Relaxed structures from a DFT study of Ru substituting for Al at the coincidence interface of RuAl(110) with Ti(0001)

They can include metastable forms and reference structures, such as a clean host or a free molecule. Learned potentials proposed many of the starting structures, and made any amorphous part.

A periodic cell (Al59Ru61Ti72), relaxed in r2SCAN with the first 38 atoms held:
192
Lattice="8.9482 4.2182 0 -2.9827 12.6547 0 -0.1492 -0.9537 22.2344" pbc="T T T"
Ti 2.856 1.254 19.24
Ti 2.778 13.701 19.25
Ti -0.05 1.439 19.283
Ti -1.22 3.969 19.327
Ti 4.975 8.47 19.323
Ti 6.72 10.925 19.283
Ti 3.974 11.203 19.319
Ti 5.659 13.474 19.33
Ti 6.041 5.853 19.366
Ti 3.259 6.085 19.406
Ti 0.498 6.358 19.377
Ti 2.273 8.807 19.404
Ti -0.477 9.043 19.405
Ti 7.348 3.346 19.546
Ti 4.458 3.516 19.536
Ti 1.592 3.727 19.467
Ti 1.17 11.446 19.471
Ti -1.696 11.624 19.53
Ru 5.856 7.551 21.419
Ru 5.816 11.782 21.43
Ru -0.094 3.385 21.458
Ru 2.894 3.369 21.535
Ru -0.136 7.584 21.454
Ru 2.866 7.565 21.456
Ru -0.166 11.747 21.544
Ru 2.815 11.728 21.479
Ru -0.139 -0.886 21.566
Ru 5.859 3.344 21.566
Al 1.38 1.241 21.705
Al 4.337 1.221 21.696
Al -1.605 5.46 21.748
Al 4.301 13.88 21.736
Al 4.407 5.44 21.793
Al 7.379 5.45 21.752
Al 1.424 5.458 21.792
Al -1.681 9.682 21.786
Al 1.304 9.677 21.804
Al 4.324 9.673 21.759
Ru 0.029 2.17 1.524
Ru 2.997 2.161 1.506
Al 1.517 4.275 1.511
Al 4.499 4.269 1.538
Ru 0.018 6.377 1.541
Al -1.494 8.486 1.499
Al 1.502 8.49 1.504
Al 4.494 8.493 1.493
Al 7.483 8.496 1.489
Ru 2.99 10.595 1.55
Ru 5.979 10.595 1.531
Al -1.488 12.709 1.542
Al 1.492 12.704 1.518
Al 4.47 12.702 1.495
Ru 2.981 14.807 1.516
Ru 5.953 14.807 1.541
Al 7.471 4.27 1.55
Ru 3.016 6.379 1.562
Ru 6.004 6.386 1.55
Ru -0.009 10.592 1.562
Ru 0.004 0.03 3.642
Al 4.473 2.137 3.648
Ru 0.014 4.25 3.614
Ru 2.994 4.246 3.629
Ru 5.974 4.245 3.642
Ru -0.001 8.466 3.616
Ru 2.99 8.47 3.614
Ru 5.975 8.47 3.607
Ru -0.001 12.681 3.633
Ru 2.977 12.68 3.621
Ru 5.959 12.68 3.614
Al 1.505 2.138 3.652
Al -1.485 6.358 3.663
Al 1.502 6.36 3.672
Al 4.491 6.357 3.676
Al 7.475 6.358 3.665
Al -1.504 10.572 3.671
Al 1.489 10.571 3.673
Al 4.477 10.574 3.664
Al 4.465 14.79 3.656
Al 1.509 4.232 5.721
Al 4.484 4.233 5.744
Al -1.506 8.448 5.716
Al 1.487 8.447 5.721
Al 4.471 8.45 5.715
Al 7.462 8.452 5.707
Al 1.474 12.664 5.732
Al 4.446 12.665 5.721
Ru 0.006 2.122 5.764
Ru 2.981 2.112 5.763
Al 7.46 4.23 5.756
Ru 0.001 6.341 5.772
Ru 2.989 6.342 5.778
Ru 5.973 6.341 5.771
Ru -0.014 10.561 5.772
Ru 2.976 10.56 5.771
Ru 5.959 10.556 5.766
Al -1.495 12.665 5.759
Ru 2.974 14.769 5.76
Ru 5.949 14.774 5.763
Al 4.465 2.11 7.846
Ru 0.011 4.218 7.821
Ru -0.034 8.419 7.843
Ru 5.967 8.428 7.824
Ru 5.907 12.644 7.825
Ru 0.004 -0.006 7.902
Al 1.503 2.096 7.854
Ru 2.995 4.218 7.867
Ru 5.98 4.217 7.894
Al -1.51 6.316 7.878
Al 1.493 6.322 7.888
Al 4.484 6.315 7.889
Al 7.464 6.321 7.873
Ru 2.98 8.421 7.852
Al -1.527 10.534 7.851
Al 1.468 10.514 7.864
Al 4.455 10.531 7.874
Ru 0.015 12.635 7.918
Ru 2.901 12.637 7.881
Al 4.436 14.754 7.852
Al 1.52 4.207 9.839
Al -1.609 8.373 9.814
Al 1.452 8.357 9.847
Al 4.504 8.386 9.85
Al 7.499 8.413 9.815
Al 4.355 12.615 9.847
Al 4.512 4.215 9.904
Al 7.461 4.219 9.939
Al -1.504 12.603 9.953
Ru 0.036 2.13 10.074
Ru 2.989 2.11 10.066
Ru 5.998 6.361 10.139
Ru -0.074 10.404 10.054
Ru 2.923 10.437 10.081
Ru 2.923 14.732 10.067
Ru 5.886 14.701 10.063
Ru -0.029 6.283 10.177
Ru 2.992 6.297 10.207
Ru 5.913 10.517 10.171
Ru 1.394 12.576 10.239
Ti 4.425 2.139 12.138
Ti 1.54 2.253 12.086
Ti 7.618 6.634 12.122
Ti -1.701 10.191 12.071
Ti 4.351 14.581 12.079
Ti 0.32 4.82 12.233
Ti -0.633 7.526 12.241
Ti 6.527 9.271 12.229
Ti 3.836 9.656 12.237
Ti 1.123 10.03 12.164
Ti 5.587 12.018 12.2
Ti 3.115 4.635 12.29
Ti 4.802 6.889 12.307
Ti 2.062 7.195 12.342
Ti 2.746 12.309 12.252
Ti -0.069 12.467 12.336
Ti -0.035 -0.046 12.391
Ti 6.018 4.392 12.375
Ti 0.119 1.601 14.547
Ti -0.495 9.11 14.509
Ti 3.981 11.224 14.548
Ti 5.652 13.589 14.492
Ti 2.808 13.838 14.534
Ti 2.944 1.393 14.561
Ti 4.559 3.713 14.642
Ti 1.745 3.898 14.61
Ti -1.069 4.097 14.579
Ti 6.257 6.023 14.592
Ti 3.414 6.23 14.645
Ti 0.599 6.451 14.617
Ti 5.071 8.573 14.6
Ti 2.273 8.841 14.56
Ti 6.765 10.937 14.56
Ti -1.647 11.667 14.627
Ti 7.407 3.455 14.661
Ti 1.179 11.449 14.657
Ti 4.362 2.008 16.982
Ti 1.49 2.228 16.991
Ti 7.613 6.654 17.002
Ti 4.827 6.902 17.04
Ti -0.759 7.436 17.003
Ti 6.505 9.297 17.008
Ti 3.697 9.552 16.991
Ti 0.905 9.773 17.028
Ti -1.889 9.981 17.003
Ti 5.361 11.888 16.97
Ti 2.541 12.094 17.019
Ti 4.243 14.425 16.993
Ti -0.111 -0.154 17.097
Ti 5.992 4.289 17.123
Ti 3.166 4.533 17.118
Ti 0.364 4.807 17.067
Ti 2.035 7.18 17.063
Ti -0.273 12.293 17.068

A periodic cell (Al59Ru61Ti72), relaxed in r2SCAN with the first 38 atoms held:
192
Lattice="8.9482 4.2182 0 -2.9827 12.6547 0 -0.1492 -0.9537 22.2344" pbc="T T T"
Ti 2.856 1.254 19.24
Ti 2.778 13.701 19.25
Ti -0.05 1.439 19.283
Ti -1.22 3.969 19.327
Ti 4.975 8.47 19.323
Ti 6.72 10.925 19.283
Ti 3.974 11.203 19.319
Ti 5.659 13.474 19.33
Ti 6.041 5.853 19.366
Ti 3.259 6.085 19.406
Ti 0.498 6.358 19.377
Ti 2.273 8.807 19.404
Ti -0.477 9.043 19.405
Ti 7.348 3.346 19.546
Ti 4.458 3.516 19.536
Ti 1.592 3.727 19.467
Ti 1.17 11.446 19.471
Ti -1.696 11.624 19.53
Ru 5.856 7.551 21.419
Ru 5.816 11.782 21.43
Ru -0.094 3.385 21.458
Ru 2.894 3.369 21.535
Ru -0.136 7.584 21.454
Ru 2.866 7.565 21.456
Ru -0.166 11.747 21.544
Ru 2.815 11.728 21.479
Ru -0.139 -0.886 21.566
Ru 5.859 3.344 21.566
Al 1.38 1.241 21.705
Al 4.337 1.221 21.696
Al -1.605 5.46 21.748
Al 4.301 13.88 21.736
Al 4.407 5.44 21.793
Al 7.379 5.45 21.752
Al 1.424 5.458 21.792
Al -1.681 9.682 21.786
Al 1.304 9.677 21.804
Al 4.324 9.673 21.759
Ru 0.034 2.188 1.523
Ru 3.002 2.179 1.506
Al 1.519 4.293 1.513
Al 4.5 4.286 1.536
Al 7.476 4.287 1.543
Ru 0.021 6.398 1.542
Ru 6.007 6.406 1.549
Al -1.486 8.503 1.5
Al 1.507 8.507 1.506
Al 4.499 8.51 1.497
Al 7.49 8.513 1.493
Ru 5.984 10.614 1.535
Al -1.482 12.725 1.538
Al 1.5 12.721 1.517
Al 4.476 12.719 1.496
Ru 2.986 14.825 1.516
Ru 5.959 14.822 1.541
Ru 3.019 6.4 1.562
Ru -0.003 10.61 1.564
Ru 2.997 10.613 1.554
Ru 0.013 0.061 3.63
Al 1.513 2.174 3.649
Al 4.485 2.169 3.648
Ru 0.02 4.288 3.621
Ru 3.002 4.286 3.628
Ru 5.981 4.281 3.63
Ru 0.012 8.497 3.619
Ru 2.997 8.501 3.619
Ru 5.987 8.505 3.613
Ru 0.011 12.711 3.628
Ru 2.993 12.71 3.624
Ru 5.972 12.712 3.616
Al -1.475 6.392 3.672
Al 1.508 6.392 3.675
Al 4.499 6.395 3.674
Al 7.483 6.394 3.661
Al -1.491 10.602 3.674
Al 1.5 10.604 3.679
Al 4.488 10.604 3.675
Al 4.478 14.823 3.659
Al 1.514 4.283 5.725
Al 4.494 4.283 5.733
Al 7.466 4.278 5.734
Al -1.486 8.495 5.721
Al 1.502 8.497 5.736
Al 4.489 8.499 5.718
Al 7.476 8.503 5.72
Al -1.488 12.711 5.729
Al 1.493 12.71 5.724
Al 4.481 12.709 5.723
Ru 0.015 2.172 5.757
Ru 2.996 2.17 5.756
Ru 0.016 6.402 5.788
Ru 2.999 6.402 5.78
Ru 5.982 6.393 5.766
Ru 0.004 10.589 5.783
Ru 2.989 10.591 5.787
Ru 5.978 10.606 5.78
Ru 2.992 14.822 5.76
Ru 5.97 14.82 5.77
Al 1.502 2.166 7.84
Al 4.482 2.161 7.845
Ru 0.022 4.276 7.84
Ru 5.964 8.493 7.836
Ru -0.022 12.707 7.848
Ru 2.981 12.703 7.837
Ru 5.986 12.704 7.849
Ru -0.006 0.049 7.865
Ru 3.019 4.275 7.857
Ru 5.984 4.275 7.875
Al -1.476 6.374 7.896
Al 1.52 6.376 7.902
Al 4.49 6.384 7.88
Al 7.47 6.384 7.857
Ru 0.034 8.484 7.897
Ru 2.96 8.495 7.894
Al -1.494 10.594 7.885
Al 1.478 10.603 7.903
Al 4.479 10.6 7.891
Al 4.478 14.813 7.867
Al 1.555 4.239 9.848
Al 7.502 8.458 9.818
Al 1.445 12.735 9.827
Al 4.441 12.718 9.822
Al 4.519 4.256 9.907
Al 7.461 4.267 9.925
Al -1.487 8.469 9.886
Al 4.491 8.475 9.868
Al -1.542 12.727 9.884
Ru 0.023 2.178 10.062
Ru 2.983 2.159 10.055
Ru 3.03 6.358 10.129
Ru 5.998 6.412 10.1
Ru 1.487 8.485 10.127
Ru -0.045 10.645 10.143
Ru 2.966 14.797 10.075
Ru 5.949 14.774 10.131
Ru 0.032 6.318 10.157
Ru 2.957 10.621 10.151
Ru 5.958 10.569 10.175
Ti 4.411 2.046 12.084
Ti 1.52 2.205 12.086
Ti 7.576 6.581 12.103
Ti 4.323 14.513 12.123
Ti 0.255 4.744 12.236
Ti 4.73 6.781 12.21
Ti 6.406 9.181 12.216
Ti 1.043 9.786 12.238
Ti -1.781 10.09 12.235
Ti 5.498 11.952 12.216
Ti 2.705 12.177 12.189
Ti 3.09 4.534 12.321
Ti 1.951 7.085 12.3
Ti -0.776 7.326 12.316
Ti 3.738 9.513 12.3
Ti -0.123 12.374 12.255
Ti -0.037 -0.086 12.365
Ti 6.001 4.313 12.38
Ti 2.906 1.319 14.511
Ti 0.069 1.545 14.538
Ti 5.598 13.503 14.524
Ti 2.764 13.745 14.5
Ti 7.395 3.393 14.644
Ti 4.534 3.62 14.635
Ti 1.695 3.831 14.616
Ti -1.113 4.058 14.576
Ti 6.199 5.958 14.575
Ti 3.378 6.168 14.606
Ti 0.575 6.373 14.636
Ti 5.044 8.477 14.61
Ti 2.236 8.732 14.621
Ti -0.554 9.006 14.569
Ti 6.69 10.842 14.576
Ti 3.916 11.141 14.555
Ti 1.13 11.374 14.567
Ti -1.676 11.617 14.636
Ti 4.343 1.973 16.976
Ti 1.478 2.188 16.986
Ti 7.593 6.628 16.988
Ti 4.802 6.866 17.029
Ti -0.775 7.403 17.012
Ti 6.488 9.262 17.02
Ti 3.69 9.52 17.011
Ti 0.89 9.754 17.031
Ti -1.907 9.959 17.03
Ti 5.343 11.86 16.974
Ti 2.519 12.063 17.005
Ti 4.215 14.397 16.994
Ti -0.125 -0.18 17.095
Ti 5.982 4.261 17.117
Ti 3.152 4.504 17.113
Ti 0.346 4.769 17.072
Ti 2.017 7.141 17.065
Ti -0.28 12.264 17.06

A periodic cell (Al59Ru61Ti72), relaxed in r2SCAN with the first 38 atoms held:
192
Lattice="8.9482 4.2182 0 -2.9827 12.6547 0 -0.1492 -0.9537 22.2344" pbc="T T T"
Ti 2.856 1.254 19.24
Ti 2.778 13.701 19.25
Ti -0.05 1.439 19.283
Ti -1.22 3.969 19.327
Ti 4.975 8.47 19.323
Ti 6.72 10.925 19.283
Ti 3.974 11.203 19.319
Ti 5.659 13.474 19.33
Ti 6.041 5.853 19.366
Ti 3.259 6.085 19.406
Ti 0.498 6.358 19.377
Ti 2.273 8.807 19.404
Ti -0.477 9.043 19.405
Ti 7.348 3.346 19.546
Ti 4.458 3.516 19.536
Ti 1.592 3.727 19.467
Ti 1.17 11.446 19.471
Ti -1.696 11.624 19.53
Ru 5.856 7.551 21.419
Ru 5.816 11.782 21.43
Ru -0.094 3.385 21.458
Ru 2.894 3.369 21.535
Ru -0.136 7.584 21.454
Ru 2.866 7.565 21.456
Ru -0.166 11.747 21.544
Ru 2.815 11.728 21.479
Ru -0.139 -0.886 21.566
Ru 5.859 3.344 21.566
Al 1.38 1.241 21.705
Al 4.337 1.221 21.696
Al -1.605 5.46 21.748
Al 4.301 13.88 21.736
Al 4.407 5.44 21.793
Al 7.379 5.45 21.752
Al 1.424 5.458 21.792
Al -1.681 9.682 21.786
Al 1.304 9.677 21.804
Al 4.324 9.673 21.759
Ru 0.033 2.197 1.514
Ru 3.007 2.187 1.499
Al 1.525 4.3 1.513
Al 4.506 4.295 1.543
Al 7.478 4.292 1.545
Ru 0.026 6.406 1.539
Al -1.481 8.51 1.495
Al 1.512 8.515 1.504
Al 4.506 8.516 1.496
Al 7.492 8.52 1.49
Ru 5.988 10.621 1.532
Al -1.477 12.735 1.539
Al 1.504 12.726 1.523
Al 4.482 12.726 1.494
Ru 2.988 14.83 1.509
Ru 5.968 14.831 1.534
Ru 3.024 6.406 1.562
Ru 6.011 6.409 1.55
Ru 0.001 10.621 1.566
Ru 3.001 10.622 1.554
Ru 0.02 0.075 3.627
Al 1.501 2.188 3.613
Al 4.493 2.184 3.632
Ru 0.025 4.303 3.614
Ru 3.008 4.284 3.638
Ru 5.992 4.282 3.643
Ru 0.02 8.511 3.617
Ru 3.007 8.515 3.616
Ru 5.996 8.518 3.613
Ru 0.016 12.74 3.637
Ru 3.005 12.739 3.629
Ru 5.987 12.723 3.611
Al 4.507 14.837 3.625
Al -1.465 6.405 3.663
Al 1.52 6.404 3.671
Al 4.51 6.406 3.674
Al 7.491 6.405 3.663
Al -1.481 10.62 3.676
Al 1.508 10.622 3.678
Al 4.495 10.622 3.671
Al 1.517 4.312 5.719
Al 4.504 4.309 5.739
Al 7.489 4.31 5.735
Al -1.475 8.522 5.726
Al 1.512 8.522 5.723
Al 4.507 8.517 5.716
Al 7.501 8.516 5.718
Al -1.493 12.721 5.724
Al 1.504 12.726 5.721
Al 4.506 12.723 5.713
Ru 0.052 2.193 5.75
Ru 3.004 2.19 5.756
Ru 0.025 6.418 5.772
Ru 3.007 6.41 5.782
Ru 6.002 6.406 5.774
Ru 0.011 10.626 5.789
Ru 3.007 10.628 5.787
Ru 5.999 10.624 5.771
Ru 3.009 14.843 5.757
Ru 5.96 14.838 5.764
Ru 4.498 2.197 7.811
Ru 0.07 4.316 7.848
Ru 3.011 8.52 7.842
Ru 6.02 8.52 7.828
Ru -0.012 12.714 7.836
Ru 2.999 12.718 7.825
Ru 0.009 0.07 7.869
Al 1.524 2.188 7.857
Ru 3.018 4.319 7.866
Ru 5.998 4.304 7.879
Al -1.453 6.41 7.893
Al 1.515 6.44 7.897
Al 4.512 6.423 7.875
Al 7.517 6.43 7.85
Ru 0.015 8.52 7.863
Al -1.506 10.598 7.898
Al 1.502 10.613 7.899
Al 4.518 10.6 7.89
Ru 5.97 12.725 7.852
Al 4.485 14.838 7.888
Al 4.561 8.507 9.823
Al 7.553 8.502 9.833
Al 4.441 12.726 9.845
Al 1.456 12.769 9.818
Al 1.566 4.314 9.894
Al 4.511 4.299 9.915
Al 7.477 4.303 9.918
Al -1.492 8.508 9.877
Al 1.534 8.514 9.87
Al -1.518 12.733 9.877
Ru 0.052 2.203 10.073
Ru 2.98 2.197 10.071
Ru 6.038 6.436 10.074
Ru 3.049 6.457 10.137
Ru 2.987 14.828 10.106
Ru 0.043 6.403 10.194
Ru -0.002 10.638 10.197
Ru 2.993 10.626 10.159
Ru 6 10.596 10.172
Ru 5.946 14.804 10.179
Ti 4.4 2.019 12.094
Ti 1.503 2.191 12.114
Ti 7.566 6.57 12.096
Ti 4.706 6.752 12.154
Ti 6.362 9.157 12.211
Ti 3.617 9.404 12.22
Ti 5.399 11.855 12.249
Ti 2.627 12.124 12.201
Ti 4.286 14.454 12.198
Ti -0.046 -0.12 12.343
Ti 0.221 4.725 12.294
Ti 1.916 6.999 12.306
Ti -0.826 7.285 12.334
Ti 0.92 9.748 12.297
Ti -1.84 10.019 12.291
Ti -0.163 12.354 12.255
Ti 6.004 4.277 12.374
Ti 3.099 4.49 12.367
Ti 2.889 1.291 14.519
Ti 0.041 1.515 14.533
Ti 3.874 11.078 14.548
Ti 2.731 13.7 14.515
Ti 7.391 3.368 14.648
Ti 4.532 3.584 14.644
Ti 1.678 3.807 14.627
Ti -1.15 4.027 14.581
Ti 6.171 5.939 14.557
Ti 3.365 6.142 14.61
Ti 0.552 6.353 14.646
Ti 4.998 8.46 14.581
Ti 2.206 8.695 14.615
Ti -0.586 8.957 14.6
Ti 6.673 10.814 14.596
Ti 1.089 11.344 14.599
Ti -1.703 11.591 14.631
Ti 5.559 13.449 14.553
Ti 4.332 1.96 16.98
Ti 1.467 2.179 16.992
Ti 7.583 6.612 16.987
Ti 4.798 6.861 17.018
Ti -0.789 7.388 17.022
Ti 6.471 9.248 17.018
Ti 3.678 9.506 16.999
Ti 0.886 9.738 17.04
Ti -1.915 9.952 17.041
Ti 5.328 11.846 16.978
Ti 2.515 12.052 17.01
Ti 4.204 14.396 17.01
Ti -0.131 -0.19 17.096
Ti 5.976 4.255 17.115
Ti 3.144 4.494 17.118
Ti 0.334 4.757 17.08
Ti 2.009 7.128 17.064
Ti -0.291 12.255 17.064

A periodic cell (Al59Ru61Ti72), relaxed in r2SCAN with the first 38 atoms held:
192
Lattice="8.9482 4.2182 0 -2.9827 12.6547 0 -0.1492 -0.9537 22.2344" pbc="T T T"
Ti 2.856 1.254 19.24
Ti 2.778 13.701 19.25
Ti -0.05 1.439 19.283
Ti -1.22 3.969 19.327
Ti 4.975 8.47 19.323
Ti 6.72 10.925 19.283
Ti 3.974 11.203 19.319
Ti 5.659 13.474 19.33
Ti 6.041 5.853 19.366
Ti 3.259 6.085 19.406
Ti 0.498 6.358 19.377
Ti 2.273 8.807 19.404
Ti -0.477 9.043 19.405
Ti 7.348 3.346 19.546
Ti 4.458 3.516 19.536
Ti 1.592 3.727 19.467
Ti 1.17 11.446 19.471
Ti -1.696 11.624 19.53
Ru 5.856 7.551 21.419
Ru 5.816 11.782 21.43
Ru -0.094 3.385 21.458
Ru 2.894 3.369 21.535
Ru -0.136 7.584 21.454
Ru 2.866 7.565 21.456
Ru -0.166 11.747 21.544
Ru 2.815 11.728 21.479
Ru -0.139 -0.886 21.566
Ru 5.859 3.344 21.566
Al 1.38 1.241 21.705
Al 4.337 1.221 21.696
Al -1.605 5.46 21.748
Al 4.301 13.88 21.736
Al 4.407 5.44 21.793
Al 7.379 5.45 21.752
Al 1.424 5.458 21.792
Al -1.681 9.682 21.786
Al 1.304 9.677 21.804
Al 4.324 9.673 21.759
Ru 0.038 2.197 1.522
Ru 3.006 2.186 1.505
Al 1.526 4.3 1.512
Al 4.505 4.293 1.538
Al 7.479 4.294 1.544
Ru 0.026 6.406 1.541
Ru 6.012 6.412 1.548
Al -1.483 8.51 1.497
Al 1.513 8.515 1.504
Al 4.507 8.517 1.497
Al 7.491 8.52 1.49
Ru 5.989 10.623 1.533
Al -1.477 12.733 1.538
Al 1.504 12.728 1.517
Al 4.482 12.726 1.495
Ru 2.99 14.831 1.516
Ru 5.963 14.832 1.543
Ru 3.024 6.408 1.561
Ru 0.001 10.618 1.564
Ru 3.001 10.621 1.553
Ru 0.024 0.074 3.63
Al 1.522 2.188 3.649
Ru 0.028 4.3 3.613
Ru 3.01 4.297 3.628
Ru 5.989 4.293 3.632
Ru 0.02 8.511 3.616
Ru 3.009 8.514 3.616
Ru 5.999 8.519 3.615
Ru 0.018 12.728 3.629
Ru 3.001 12.729 3.621
Ru 5.982 12.728 3.614
Al 4.492 2.186 3.65
Al -1.465 6.406 3.667
Al 1.518 6.407 3.67
Al 4.51 6.407 3.674
Al 7.493 6.406 3.661
Al -1.482 10.618 3.677
Al 1.508 10.62 3.678
Al 4.499 10.62 3.672
Al 4.486 14.838 3.662
Al 1.513 4.302 5.716
Al 4.502 4.301 5.737
Al 7.487 4.298 5.725
Al -1.469 8.517 5.724
Al 1.518 8.519 5.725
Al 4.505 8.522 5.718
Al 7.506 8.52 5.725
Al -1.48 12.734 5.738
Al 1.499 12.732 5.723
Al 4.497 12.734 5.721
Ru 0.029 2.191 5.758
Ru 3.006 2.197 5.761
Ru 0.031 6.416 5.774
Ru 3.012 6.407 5.775
Ru 5.997 6.41 5.768
Ru 0.017 10.622 5.783
Ru 3.005 10.626 5.779
Ru 5.997 10.628 5.776
Ru 3.002 14.846 5.766
Ru 5.984 14.84 5.773
Al 1.509 2.183 7.844
Al 4.487 2.185 7.847
Ru 3.013 8.521 7.847
Ru 6.023 8.523 7.83
Ru 2.989 12.728 7.831
Ru 5.99 12.729 7.85
Ru -0.006 0.071 7.881
Ru 0.073 4.312 7.871
Ru 3.015 4.312 7.88
Ru 5.996 4.297 7.875
Al -1.445 6.409 7.893
Al 1.524 6.428 7.888
Al 4.518 6.422 7.861
Al 7.502 6.418 7.853
Ru 0.021 8.523 7.862
Al -1.485 10.622 7.903
Al 1.507 10.623 7.905
Al 4.504 10.621 7.889
Ru -0.004 12.726 7.857
Al 4.492 14.828 7.873
Al 4.572 8.507 9.819
Al 7.552 8.509 9.842
Al 1.463 12.728 9.838
Al 4.445 12.708 9.828
Ti 4.491 4.31 9.93
Al 7.457 4.286 9.948
Al -1.483 8.509 9.883
Al 1.535 8.521 9.873
Al -1.533 12.717 9.884
Ru 2.987 2.164 10.035
Al 1.584 4.324 9.961
Ru 0.045 2.2 10.067
Ru 6.024 6.437 10.084
Ru 3.052 6.479 10.085
Ru 2.961 14.805 10.072
Ru 0.061 6.418 10.199
Ru 0.002 10.637 10.224
Ru 3.006 10.608 10.184
Ru 6.008 10.593 10.178
Ru 5.942 14.786 10.161
Ti 4.38 2.052 12.081
Ti 1.525 2.242 12.079
Ti 4.665 6.619 12.142
Ti 7.566 6.568 12.087
Ti 4.278 14.486 12.135
Ti 1.877 6.756 12.244
Ti 6.292 9.103 12.217
Ti 3.553 9.295 12.209
Ti 5.35 11.81 12.246
Ti 2.594 12.077 12.229
Ru 3.055 4.312 12.301
Ti 0.114 4.729 12.275
Ti 0.877 9.659 12.32
Ti -1.857 10.014 12.297
Ti -0.161 12.342 12.262
Ti -0.034 -0.105 12.353
Ti 6.025 4.295 12.411
Ti -0.871 7.267 12.357
Ti 2.894 1.298 14.495
Ti 0.07 1.551 14.507
Ti 5.52 13.436 14.532
Ti 2.733 13.719 14.484
Ti 7.403 3.361 14.642
Ti 1.739 3.892 14.579
Ti -1.134 4.029 14.591
Ti 6.23 5.961 14.595
Ti 4.987 8.442 14.583
Ti 2.198 8.629 14.572
Ti -0.625 8.95 14.623
Ti 6.656 10.798 14.594
Ti 3.851 11.035 14.551
Ti 1.076 11.323 14.607
Ti -1.703 11.6 14.643
Ti 4.528 3.633 14.668
Ti 3.394 6.099 14.671
Ti 0.512 6.378 14.673
Ti 4.334 1.954 16.966
Ti 1.469 2.186 16.972
Ti 7.588 6.611 17.003
Ti 4.793 6.848 17.023
Ti -0.803 7.384 17.033
Ti 6.47 9.241 17.009
Ti 3.667 9.496 16.989
Ti 0.887 9.724 17.029
Ti -1.926 9.954 17.04
Ti 5.324 11.839 16.972
Ti 2.516 12.054 17.007
Ti 4.2 14.389 16.994
Ti -0.135 -0.182 17.09
Ti 5.973 4.252 17.118
Ti 3.143 4.502 17.083
Ti 0.333 4.748 17.076
Ti 2.015 7.119 17.051
Ti -0.295 12.253 17.057
